Relaxed structures from a DFT study of Ge on W's site in free-standing monolayer 2H-WSe2

They can include metastable forms and reference structures, such as a clean host or a free molecule. Learned potentials proposed many of the starting structures, and made any amorphous part.

A slab (GeSe72W35, charge -2), relaxed in HSE06:
108
Lattice="19.7233 0 0 -9.8616 17.0809 0 0 0 19" pbc="T T F"
Se 3.296 1.903 7.85
Se 6.582 1.894 7.843
Se 9.862 1.897 7.839
Se 13.143 1.893 7.844
Se 8.219 4.745 7.839
Se 11.506 4.745 7.84
Se -1.652 4.807 7.815
Se 1.654 4.806 7.816
Se 4.932 4.754 7.843
Se 14.794 4.752 7.844
Se -3.288 7.61 7.833
Se 0.001 7.612 7.841
Se 3.288 7.609 7.833
Se 6.574 7.592 7.839
Se 9.862 7.592 7.84
Se 13.15 7.592 7.839
Se -4.916 10.429 7.833
Se -1.638 10.442 7.833
Se 1.638 10.442 7.833
Se 4.916 10.429 7.833
Se 8.211 10.435 7.844
Se 11.513 10.435 7.844
Se -6.526 13.248 7.816
Se 6.526 13.246 7.816
Se -3.27 13.275 7.842
Se 0 13.279 7.833
Se 3.269 13.275 7.842
Se -4.874 16.11 7.816
Se -1.628 16.124 7.833
Se 1.627 16.123 7.833
Se 4.871 16.109 7.816
Se 16.432 1.9 7.853
Se 0 1.984 7.909
Se 9.862 13.278 7.852
Se -8.144 16.089 7.908
Se 8.141 16.088 7.908
Ge 0.001 -0.001 9.501
W 4.936 2.85 9.499
W 8.223 2.847 9.499
W 11.501 2.847 9.499
W 14.789 2.849 9.5
W -1.698 2.962 9.5
W 1.702 2.959 9.5
W -3.281 5.731 9.499
W 0.001 5.719 9.5
W 3.282 5.73 9.499
W 6.578 5.698 9.499
W 9.862 5.694 9.499
W 13.147 5.698 9.499
W -4.926 8.544 9.499
W 4.927 8.543 9.499
W 8.216 8.537 9.499
W 11.508 8.537 9.499
W -1.647 8.557 9.499
W 1.648 8.556 9.499
W -6.54 11.375 9.5
W -3.275 11.377 9.499
W 0 11.387 9.499
W 3.275 11.376 9.5
W 6.54 11.373 9.5
W 9.862 11.382 9.5
W -8.148 14.129 9.5
W 8.149 14.128 9.5
W -4.909 14.222 9.5
W -1.629 14.23 9.499
W 1.627 14.229 9.5
W 4.908 14.221 9.5
W -6.448 17.075 9.5
W -3.259 17.058 9.499
W -0.001 17.076 9.499
W 3.258 17.058 9.5
W 6.447 17.071 9.5
Se 3.296 1.903 11.149
Se 16.432 1.901 11.147
Se 0 1.986 11.094
Se 9.862 13.277 11.149
Se -8.142 16.089 11.093
Se 8.141 16.087 11.093
Se 6.582 1.894 11.155
Se 9.862 1.897 11.16
Se 13.142 1.894 11.156
Se 8.219 4.745 11.159
Se 11.506 4.745 11.159
Se -1.652 4.808 11.184
Se 1.654 4.806 11.183
Se 4.932 4.754 11.155
Se 14.794 4.753 11.155
Se -3.288 7.61 11.166
Se 0 7.612 11.157
Se 3.288 7.609 11.166
Se 6.574 7.592 11.16
Se 9.862 7.592 11.159
Se 13.15 7.592 11.16
Se -4.915 10.429 11.166
Se -1.638 10.442 11.166
Se 1.638 10.442 11.166
Se 4.916 10.428 11.166
Se 8.211 10.434 11.156
Se 11.513 10.435 11.155
Se -6.525 13.247 11.184
Se 6.526 13.246 11.184
Se -3.27 13.275 11.157
Se -0.001 13.278 11.166
Se 3.269 13.274 11.158
Se -4.874 16.11 11.184
Se -1.628 16.124 11.166
Se 1.627 16.123 11.166
Se 4.871 16.109 11.185

A slab (GeSe72W35, charge -2), relaxed in HSE06:
108
Lattice="19.7233 0 0 -9.8616 17.0809 0 0 0 19" pbc="T T F"
Se 6.577 1.895 7.844
Se 9.857 1.899 7.839
Se 13.138 1.896 7.844
Se 8.214 4.747 7.84
Se 11.501 4.747 7.84
Se -1.657 4.808 7.815
Se 1.649 4.809 7.815
Se 4.926 4.755 7.844
Se 14.789 4.755 7.844
Se -3.292 7.612 7.833
Se -0.004 7.614 7.842
Se 3.284 7.612 7.833
Se 6.57 7.594 7.839
Se 9.858 7.594 7.84
Se 13.146 7.595 7.839
Se -4.92 10.431 7.834
Se -1.642 10.444 7.833
Se 1.634 10.444 7.833
Se 4.912 10.431 7.833
Se 8.207 10.437 7.844
Se 11.509 10.437 7.844
Se -6.53 13.249 7.816
Se 6.522 13.248 7.815
Se -3.274 13.277 7.843
Se -0.004 13.281 7.833
Se 3.265 13.277 7.842
Se -4.877 16.111 7.816
Se -1.632 16.126 7.834
Se 1.624 16.126 7.833
Se 4.869 16.112 7.815
Se 3.289 1.903 7.852
Se 16.425 1.904 7.851
Se -0.004 1.987 7.907
Se 9.858 13.281 7.852
Se -8.147 16.091 7.908
Se 8.139 16.091 7.907
Ge 19.719 0.002 9.5
W 8.219 2.849 9.5
W 11.496 2.849 9.5
W 4.931 2.851 9.5
W 14.784 2.852 9.499
W -1.705 2.962 9.499
W 1.696 2.963 9.5
W -3.285 5.732 9.499
W -0.004 5.721 9.499
W 3.277 5.732 9.5
W 6.573 5.7 9.5
W 9.858 5.696 9.5
W 13.143 5.7 9.5
W -4.93 8.545 9.5
W 4.922 8.545 9.5
W 8.211 8.539 9.5
W 11.504 8.539 9.5
W -1.651 8.559 9.5
W 1.643 8.559 9.5
W -6.544 11.377 9.5
W -3.279 11.378 9.5
W -0.004 11.389 9.5
W 3.271 11.378 9.5
W 6.536 11.377 9.5
W 9.858 11.385 9.5
W -8.152 14.131 9.501
W 8.144 14.131 9.5
W -4.913 14.224 9.501
W -1.632 14.231 9.5
W 1.624 14.232 9.5
W 4.905 14.224 9.499
W -6.452 17.075 9.501
W -3.263 17.06 9.5
W -0.004 17.078 9.5
W 3.255 17.06 9.499
W 6.444 17.076 9.499
Se 3.289 1.904 11.148
Se 16.426 1.904 11.147
Se -0.004 1.987 11.092
Se 9.857 13.281 11.148
Se -8.147 16.091 11.093
Se 8.139 16.091 11.092
Se 6.577 1.896 11.156
Se 9.858 1.899 11.16
Se 13.138 1.895 11.155
Se 8.214 4.747 11.159
Se 11.501 4.747 11.159
Se -1.657 4.808 11.183
Se 1.649 4.809 11.184
Se 4.926 4.755 11.156
Se 14.789 4.755 11.155
Se -3.292 7.611 11.166
Se -0.004 7.614 11.157
Se 3.284 7.612 11.166
Se 6.569 7.594 11.16
Se 9.858 7.594 11.159
Se 13.146 7.594 11.16
Se -4.919 10.431 11.166
Se -1.642 10.444 11.166
Se 1.634 10.444 11.166
Se 4.912 10.431 11.166
Se 8.206 10.437 11.156
Se 11.508 10.437 11.156
Se -6.53 13.248 11.185
Se 6.521 13.249 11.184
Se -3.273 13.277 11.158
Se -0.004 13.281 11.166
Se 3.265 13.277 11.157
Se -4.877 16.112 11.185
Se -1.631 16.126 11.166
Se 1.624 16.126 11.166
Se 4.87 16.112 11.183

A slab (GeSe72W35), relaxed in HSE06:
108
Lattice="19.7233 0 0 -9.8616 17.0809 0 0 0 19" pbc="T T F"
Se 3.31 1.907 7.839
Se 6.586 1.899 7.843
Se 9.862 1.902 7.835
Se 13.138 1.899 7.843
Se 16.417 1.904 7.845
Se 8.221 4.749 7.836
Se 11.502 4.749 7.836
Se -1.656 4.793 7.822
Se 1.655 4.788 7.825
Se 4.937 4.759 7.839
Se 14.786 4.759 7.839
Se -3.287 7.603 7.832
Se 0 7.603 7.84
Se 3.287 7.602 7.832
Se 6.576 7.594 7.834
Se 9.861 7.597 7.84
Se 13.147 7.594 7.835
Se -4.915 10.423 7.838
Se -1.636 10.436 7.83
Se 1.636 10.435 7.83
Se 4.915 10.423 7.838
Se 8.217 10.445 7.84
Se 11.507 10.445 7.839
Se -6.492 13.23 7.789
Se 6.491 13.23 7.788
Se -3.259 13.274 7.84
Se 0 13.277 7.832
Se 3.259 13.273 7.841
Se -4.869 16.111 7.821
Se -1.625 16.128 7.83
Se 1.624 16.128 7.831
Se 4.864 16.108 7.817
Se -0.003 1.948 7.906
Se 9.86 13.339 7.889
Se -8.107 16.065 7.893
Se 8.104 16.066 7.895
W 3.421 0.021 9.5
W 9.861 0.002 9.499
W 16.293 0.01 9.501
W -1.687 2.929 9.501
W 1.695 2.919 9.501
W 4.939 2.859 9.5
W 8.226 2.852 9.499
W 11.497 2.852 9.499
W 14.785 2.86 9.5
W -3.29 5.721 9.5
W -0.002 5.71 9.5
W 3.289 5.721 9.5
W 6.582 5.702 9.499
W 9.862 5.698 9.498
W 13.142 5.702 9.499
W -4.928 8.534 9.499
W -1.646 8.55 9.499
W 1.646 8.549 9.499
W 4.928 8.533 9.499
W 8.213 8.547 9.498
W 11.51 8.547 9.498
W -6.551 11.381 9.499
W -3.269 11.374 9.499
W 0 11.383 9.499
W 3.269 11.374 9.499
W 6.551 11.383 9.499
W 9.862 11.391 9.499
W -8.046 14.142 9.501
W 8.044 14.138 9.501
W -4.908 14.209 9.5
W -1.625 14.234 9.499
W 1.624 14.234 9.499
W 4.908 14.211 9.5
W -3.254 17.064 9.499
W 3.255 17.063 9.5
Ge 9.869 17.064 9.502
Se -0.003 1.948 11.095
Se 9.86 13.338 11.112
Se -8.106 16.064 11.109
Se 8.104 16.065 11.107
Se 3.311 1.907 11.162
Se 6.587 1.899 11.156
Se 9.861 1.902 11.163
Se 13.137 1.9 11.155
Se 16.416 1.904 11.156
Se 8.221 4.749 11.161
Se 11.502 4.749 11.161
Se -1.657 4.794 11.179
Se 1.656 4.789 11.176
Se 4.938 4.759 11.159
Se 14.785 4.759 11.16
Se -3.287 7.604 11.166
Se 0 7.604 11.16
Se 3.287 7.603 11.167
Se 6.577 7.594 11.163
Se 9.861 7.597 11.157
Se 13.146 7.595 11.163
Se -4.914 10.423 11.16
Se -1.636 10.436 11.168
Se 1.636 10.435 11.168
Se 4.915 10.422 11.16
Se 8.217 10.444 11.158
Se 11.507 10.444 11.159
Se -6.49 13.228 11.21
Se 6.49 13.229 11.212
Se -3.258 13.273 11.159
Se 0 13.277 11.166
Se 3.258 13.273 11.158
Se -4.868 16.11 11.179
Se -1.624 16.128 11.168
Se 1.623 16.128 11.168
Se 4.863 16.108 11.183

A slab (GeSe72W35, charge +1, net moment 1 μB), relaxed in rev-vdW-DF2:
108
Lattice="19.8263 0 0 -9.9132 17.1701 0 0 0 19" pbc="T T F"
Se 3.306 1.905 7.834
Se 6.617 1.91 7.821
Se 9.913 1.912 7.812
Se 13.21 1.91 7.821
Se 16.52 1.905 7.834
Se -1.665 4.842 7.791
Se 1.665 4.842 7.791
Se 4.961 4.779 7.818
Se 8.263 4.771 7.818
Se 11.563 4.771 7.818
Se 14.865 4.779 7.818
Se -3.308 7.648 7.813
Se 3.308 7.648 7.813
Se 6.611 7.63 7.813
Se 9.913 7.631 7.819
Se 13.215 7.63 7.813
Se 0 7.655 7.819
Se -4.943 10.477 7.815
Se -1.645 10.495 7.809
Se 1.645 10.495 7.809
Se 4.943 10.477 7.815
Se 8.258 10.488 7.82
Se 11.568 10.488 7.82
Se -6.537 13.298 7.777
Se -3.281 13.342 7.822
Se 0 13.349 7.809
Se 3.28 13.342 7.822
Se 6.537 13.298 7.777
Se -4.885 16.187 7.787
Se -1.634 16.214 7.813
Se 1.634 16.214 7.813
Se 4.884 16.187 7.787
Se 0 2.012 7.875
Se 9.913 13.378 7.851
Se -8.151 16.147 7.87
Se 8.151 16.147 7.87
W 9.913 0.008 9.5
W 4.963 2.871 9.5
W 8.269 2.861 9.5
W 11.558 2.861 9.5
W 14.864 2.871 9.5
W -1.691 2.988 9.5
W 1.691 2.988 9.5
W 0 5.748 9.5
W 6.612 5.729 9.5
W 9.913 5.724 9.5
W 13.215 5.729 9.5
W -3.308 5.751 9.5
W 3.308 5.751 9.5
W -1.657 8.601 9.5
W 1.657 8.601 9.499
W 4.96 8.58 9.5
W 8.257 8.582 9.5
W 11.57 8.582 9.5
W 14.866 8.58 9.5
W -6.586 11.434 9.5
W -3.291 11.431 9.499
W 0 11.448 9.499
W 3.291 11.432 9.499
W 6.586 11.434 9.5
W 9.913 11.444 9.5
W -8.127 14.201 9.501
W 8.127 14.201 9.5
W -4.94 14.294 9.5
W -1.633 14.307 9.499
W 1.632 14.307 9.5
W 4.94 14.294 9.5
W -6.461 17.147 9.5
W 6.461 17.146 9.5
W -3.281 17.157 9.5
W 3.281 17.157 9.5
Ge 9.913 17.158 9.5
Se 0 2.013 11.125
Se 9.913 13.377 11.15
Se -8.15 16.147 11.131
Se 8.151 16.147 11.13
Se 3.306 1.905 11.166
Se 6.617 1.91 11.179
Se 9.913 1.912 11.188
Se 13.21 1.91 11.179
Se 16.52 1.905 11.166
Se -1.665 4.842 11.209
Se 1.665 4.842 11.209
Se 4.961 4.779 11.182
Se 8.263 4.771 11.181
Se 11.563 4.771 11.181
Se 14.865 4.779 11.182
Se -3.308 7.648 11.186
Se 3.308 7.648 11.186
Se 6.611 7.63 11.186
Se 9.913 7.631 11.181
Se 13.215 7.63 11.186
Se 0 7.656 11.18
Se -4.943 10.477 11.184
Se -1.645 10.495 11.189
Se 1.645 10.495 11.189
Se 4.942 10.477 11.185
Se 8.258 10.488 11.179
Se 11.568 10.488 11.179
Se -6.536 13.298 11.223
Se -3.28 13.342 11.177
Se 0 13.349 11.19
Se 3.28 13.342 11.177
Se 6.536 13.298 11.223
Se -4.884 16.187 11.213
Se -1.634 16.214 11.186
Se 1.634 16.214 11.186
Se 4.884 16.187 11.213

A slab (GeSe72W35, net moment 2 μB), relaxed in rev-vdW-DF2:
108
Lattice="19.8263 0 0 -9.9132 17.1701 0 0 0 19" pbc="T T F"
Se 3.3 1.905 7.841
Se 6.616 1.907 7.822
Se 9.913 1.91 7.816
Se 13.211 1.907 7.821
Se 16.527 1.906 7.84
Se -1.664 4.848 7.789
Se 1.664 4.848 7.789
Se 4.959 4.776 7.821
Se 8.262 4.77 7.82
Se 11.564 4.77 7.82
Se 14.867 4.776 7.821
Se 6.61 7.63 7.816
Se 9.913 7.63 7.819
Se 13.216 7.63 7.816
Se -3.309 7.65 7.814
Se 0 7.658 7.822
Se 3.309 7.65 7.814
Se -4.943 10.479 7.814
Se -1.646 10.496 7.812
Se 1.646 10.496 7.812
Se 4.943 10.48 7.813
Se 8.256 10.487 7.821
Se 11.57 10.487 7.821
Se -6.547 13.305 7.789
Se -3.282 13.342 7.822
Se 0 13.348 7.811
Se 3.282 13.342 7.821
Se 6.548 13.306 7.789
Se 9.913 13.359 7.84
Se -4.884 16.188 7.788
Se -1.634 16.212 7.814
Se 1.634 16.212 7.814
Se 4.884 16.188 7.788
Se 0 2.028 7.872
Se -8.158 16.157 7.872
Se 8.158 16.157 7.872
Ge 0 0 9.499
W 9.913 0.003 9.5
W 4.963 2.866 9.5
W 8.266 2.861 9.5
W 11.56 2.861 9.5
W 14.864 2.866 9.5
W -1.691 3 9.5
W 1.691 3 9.5
W 6.61 5.728 9.5
W 9.913 5.724 9.5
W 13.216 5.728 9.5
W -3.305 5.755 9.5
W 0 5.751 9.5
W 3.305 5.755 9.5
W -1.658 8.602 9.5
W 1.658 8.602 9.5
W 4.958 8.585 9.5
W 8.258 8.581 9.5
W 11.568 8.581 9.5
W 14.868 8.585 9.5
W -6.581 11.43 9.5
W -3.293 11.433 9.5
W 0 11.448 9.5
W 3.293 11.433 9.5
W 6.581 11.431 9.5
W 9.913 11.44 9.5
W -8.161 14.206 9.5
W 8.162 14.206 9.5
W -4.933 14.295 9.5
W -1.635 14.305 9.5
W 1.635 14.305 9.5
W 4.933 14.295 9.5
W -6.469 17.135 9.5
W 6.469 17.135 9.5
W -3.278 17.155 9.5
W 3.278 17.155 9.5
Se 0 2.028 11.128
Se -8.158 16.157 11.128
Se 8.159 16.157 11.128
Se 3.3 1.905 11.16
Se 6.616 1.907 11.179
Se 9.913 1.91 11.185
Se 13.211 1.907 11.179
Se 16.527 1.905 11.16
Se -1.664 4.848 11.212
Se 1.664 4.847 11.212
Se 4.959 4.776 11.18
Se 8.262 4.77 11.181
Se 11.564 4.77 11.181
Se 14.867 4.776 11.18
Se 6.61 7.63 11.184
Se 9.913 7.63 11.181
Se 13.216 7.63 11.184
Se -3.309 7.65 11.187
Se 0 7.658 11.179
Se 3.309 7.65 11.187
Se -4.943 10.48 11.187
Se -1.646 10.497 11.189
Se 1.646 10.497 11.189
Se 4.943 10.48 11.187
Se 8.256 10.487 11.179
Se 11.57 10.487 11.179
Se -6.548 13.306 11.211
Se -3.282 13.342 11.178
Se 0 13.349 11.189
Se 3.282 13.342 11.178
Se 6.548 13.306 11.211
Se 9.913 13.359 11.16
Se -4.884 16.187 11.212
Se -1.634 16.211 11.186
Se 1.634 16.211 11.186
Se 4.884 16.188 11.212

A slab (GeSe72W35, charge -1, net moment 1 μB), relaxed in rev-vdW-DF2:
108
Lattice="19.8263 0 0 -9.9132 17.1701 0 0 0 19" pbc="T T F"
Se 3.318 1.916 7.823
Se 6.619 1.906 7.825
Se 9.916 1.908 7.82
Se 13.218 1.904 7.824
Se 1.663 4.832 7.803
Se 4.96 4.778 7.826
Se 8.264 4.77 7.821
Se 11.568 4.769 7.823
Se 14.874 4.773 7.823
Se -1.662 4.857 7.784
Se 3.307 7.648 7.813
Se 6.611 7.631 7.82
Se 9.915 7.63 7.822
Se 13.219 7.63 7.82
Se -3.307 7.653 7.817
Se 0.003 7.659 7.823
Se -4.941 10.483 7.815
Se -1.647 10.498 7.814
Se 1.645 10.496 7.814
Se 4.941 10.478 7.814
Se 8.258 10.49 7.824
Se 11.573 10.488 7.822
Se -6.553 13.309 7.794
Se -3.285 13.345 7.823
Se -0.003 13.348 7.814
Se 3.278 13.338 7.822
Se 6.546 13.306 7.791
Se 9.912 13.358 7.838
Se -4.902 16.198 7.804
Se -1.639 16.21 7.814
Se 1.63 16.21 7.816
Se 4.875 16.18 7.782
Se 16.545 1.894 7.854
Se -0.004 2.028 7.872
Se -8.178 16.165 7.876
Se 8.146 16.151 7.872
Ge 0.006 0.009 9.499
W 3.414 0.004 9.501
W 4.965 2.864 9.502
W 8.269 2.863 9.502
W 11.566 2.858 9.501
W 14.872 2.863 9.501
W -1.666 3.019 9.5
W 1.721 2.963 9.501
W 6.615 5.728 9.502
W 9.915 5.723 9.502
W 13.221 5.726 9.501
W -3.301 5.758 9.501
W -0.006 5.756 9.501
W 3.304 5.76 9.502
W -4.955 8.589 9.502
W -1.654 8.604 9.502
W 1.659 8.601 9.502
W 4.954 8.584 9.501
W 8.26 8.582 9.501
W 11.57 8.581 9.501
W -6.579 11.43 9.501
W -3.292 11.437 9.502
W -0.001 11.447 9.502
W 3.292 11.432 9.501
W 6.576 11.43 9.5
W 9.918 11.443 9.5
W -8.17 14.221 9.5
W 8.168 14.195 9.499
W -4.935 14.292 9.501
W -1.638 14.306 9.502
W 1.633 14.303 9.501
W 4.926 14.294 9.5
W 3.277 17.15 9.501
W 6.455 17.109 9.499
W -3.275 17.153 9.502
W -0.004 17.168 9.502
Se 16.545 1.893 11.146
Se -0.004 2.027 11.128
Se -8.179 16.164 11.124
Se 8.147 16.151 11.126
Se 3.317 1.916 11.179
Se 6.619 1.906 11.179
Se 9.916 1.908 11.183
Se 13.219 1.904 11.178
Se 1.663 4.831 11.2
Se 4.96 4.778 11.178
Se 8.264 4.77 11.183
Se 11.569 4.769 11.18
Se 14.874 4.772 11.179
Se -1.662 4.856 11.218
Se 3.308 7.648 11.19
Se 6.611 7.632 11.183
Se 9.915 7.631 11.181
Se 13.219 7.63 11.183
Se -3.307 7.653 11.186
Se 0.003 7.658 11.181
Se -4.941 10.483 11.188
Se -1.647 10.498 11.19
Se 1.646 10.496 11.189
Se 4.942 10.479 11.188
Se 8.258 10.491 11.176
Se 11.572 10.489 11.179
Se -6.554 13.309 11.207
Se -3.285 13.345 11.181
Se -0.002 13.348 11.189
Se 3.279 13.339 11.179
Se 6.547 13.307 11.208
Se 9.912 13.359 11.161
Se -4.903 16.198 11.199
Se -1.639 16.21 11.19
Se 1.631 16.21 11.186
Se 4.876 16.18 11.218

A slab (GeSe72W35, charge -2), relaxed in rev-vdW-DF2:
108
Lattice="19.8263 0 0 -9.9132 17.1701 0 0 0 19" pbc="T T F"
Se 3.302 1.906 7.835
Se 6.613 1.903 7.823
Se 9.914 1.906 7.82
Se 13.214 1.903 7.825
Se 16.524 1.906 7.837
Se -1.662 4.84 7.794
Se 1.662 4.84 7.793
Se 4.955 4.776 7.823
Se 8.261 4.769 7.821
Se 11.567 4.769 7.822
Se 14.872 4.775 7.825
Se 6.608 7.633 7.82
Se 9.914 7.633 7.822
Se 13.219 7.632 7.821
Se -3.305 7.651 7.814
Se 0 7.657 7.822
Se 3.305 7.651 7.813
Se -4.94 10.482 7.813
Se -1.645 10.497 7.813
Se 1.646 10.497 7.813
Se 4.94 10.483 7.813
Se 8.255 10.493 7.824
Se 11.572 10.492 7.825
Se -6.552 13.311 7.794
Se -3.282 13.342 7.822
Se 0 13.347 7.813
Se 3.282 13.342 7.822
Se 6.552 13.312 7.794
Se 9.913 13.359 7.837
Se -4.889 16.189 7.793
Se -1.634 16.207 7.813
Se 1.635 16.207 7.814
Se 4.89 16.19 7.794
Se -0.001 2.02 7.878
Se -8.163 16.16 7.877
Se 8.162 16.161 7.877
Ge 0 -0.002 9.499
W 4.957 2.862 9.499
W 8.265 2.861 9.499
W 11.562 2.861 9.5
W 14.87 2.862 9.501
W -1.699 2.987 9.5
W 1.699 2.987 9.499
W 6.609 5.727 9.499
W 9.913 5.724 9.5
W 13.217 5.727 9.501
W -3.299 5.762 9.5
W 0 5.755 9.5
W 3.299 5.762 9.499
W -4.951 8.588 9.5
W -1.656 8.603 9.5
W 1.656 8.603 9.5
W 4.951 8.589 9.5
W 8.258 8.584 9.5
W 11.569 8.583 9.5
W -6.572 11.433 9.5
W -3.29 11.434 9.5
W 0 11.447 9.5
W 3.291 11.434 9.5
W 6.573 11.433 9.5
W 9.913 11.448 9.5
W -8.175 14.207 9.5
W 8.176 14.207 9.5
W -4.928 14.293 9.5
W -1.634 14.303 9.5
W 1.635 14.303 9.501
W 4.929 14.293 9.501
W -6.476 17.148 9.499
W -3.273 17.146 9.499
W 3.273 17.147 9.501
W 6.477 17.148 9.501
W 0 17.164 9.5
Se 0.001 2.02 11.121
Se -8.162 16.161 11.121
Se 8.164 16.161 11.122
Se 3.302 1.906 11.162
Se 6.613 1.904 11.175
Se 9.913 1.907 11.18
Se 13.213 1.904 11.176
Se 16.525 1.906 11.164
Se -1.662 4.84 11.207
Se 1.662 4.84 11.206
Se 4.955 4.775 11.174
Se 8.26 4.769 11.178
Se 11.566 4.769 11.179
Se 14.872 4.775 11.176
Se 6.608 7.632 11.179
Se 9.913 7.633 11.178
Se 13.219 7.632 11.18
Se -3.305 7.651 11.187
Se 0 7.656 11.178
Se 3.306 7.651 11.187
Se -4.94 10.483 11.187
Se -1.645 10.497 11.188
Se 1.646 10.497 11.188
Se 4.94 10.482 11.187
Se 8.255 10.492 11.175
Se 11.572 10.492 11.176
Se -6.552 13.312 11.206
Se -3.282 13.342 11.178
Se 0 13.347 11.188
Se 3.282 13.342 11.179
Se 6.553 13.311 11.207
Se 9.914 13.359 11.163
Se -4.89 16.19 11.206
Se -1.635 16.208 11.187
Se 1.635 16.207 11.188
Se 4.89 16.19 11.207
